Relaxed structures: P63/mmc Cr2AlC(0001) on Fm-3m Rh(111)

1 cell of Cr2AlC(0001) on 1 of Rh(111), with [1-210] along [10-1]; the film is strained by −5.0% and −5.0% in the plane and +2.4% along its normal. The learned potential PET-MAD placed the film on the substrate, for up to three pairs of terminations. DFT then relaxed up to 6 Å on each side of the interface, with the rest of the substrate held and the rest of the film rigid, and the same atoms of each slab alone.

The interface (2 Al, 2 C, 4 Cr and 6 Rh atoms), relaxed in r2SCAN+rVV10:
14
Lattice="2.6831 0 0 -1.3416 2.3237 0 0 0 38.4" pbc="T T F"
Rh 1.344 0.774 7.274
Rh 0.001 1.547 9.413
Rh 0.006 0.005 11.576
Rh 1.351 0.777 13.769
Rh 0.007 1.554 15.943
Rh 0.012 0.005 18.181
Cr 0.007 1.559 20.23
C 0.006 0.011 21.375
Cr 1.347 0.785 22.529
Al 0.005 1.561 24.648
Cr 1.347 0.786 26.758
C 0.005 0.012 27.888
Cr 0.006 1.561 29.011
Al 1.345 0.781 31.174

The strained slab of P63/mmc Cr2AlC(0001) alone (2 Al, 2 C and 4 Cr atoms), relaxed in r2SCAN+rVV10:
8
Lattice="2.6831 0 0 -1.3416 2.3237 0 0 0 24" pbc="T T F"
Cr 0.023 1.558 6.56
C 0.022 0.009 7.643
Cr 1.361 0.785 8.796
Al 0.018 1.56 10.913
Cr 1.36 0.785 13.023
C 0.018 0.01 14.152
Cr 0.02 1.56 15.276
Al 1.359 0.779 17.439

The interface (2 Al, 2 C, 4 Cr and 6 Rh atoms), relaxed in r2SCAN+rVV10:
14
Lattice="2.6831 0 0 -1.3416 2.3237 0 0 0 38.4" pbc="T T F"
Rh 1.344 0.774 7.345
Rh 0.001 1.547 9.484
Rh 0.006 0.005 11.647
Rh 1.341 0.781 13.835
Rh 0.01 1.549 16.002
Rh 0.001 0.005 18.239
Al -0.001 1.554 20.25
Cr 0.003 0.002 22.355
C 1.342 0.777 23.491
Cr -0.002 1.553 24.623
Al -0.001 0.002 26.736
Cr 0.004 1.552 28.841
C 1.345 0.778 29.991
Cr 0.003 0.004 31.098

The strained slab of P63/mmc Cr2AlC(0001) alone (2 Al, 2 C and 4 Cr atoms), relaxed in r2SCAN+rVV10:
8
Lattice="2.6831 0 0 -1.3416 2.3237 0 0 0 24" pbc="T T F"
Al 0.013 1.538 6.575
Cr -1.325 2.311 8.692
C 1.354 0.764 9.835
Cr 0.007 1.542 10.97
Al -1.333 2.315 13.079
Cr 0.013 1.541 15.184
C 1.354 0.767 16.334
Cr -1.329 2.317 17.441
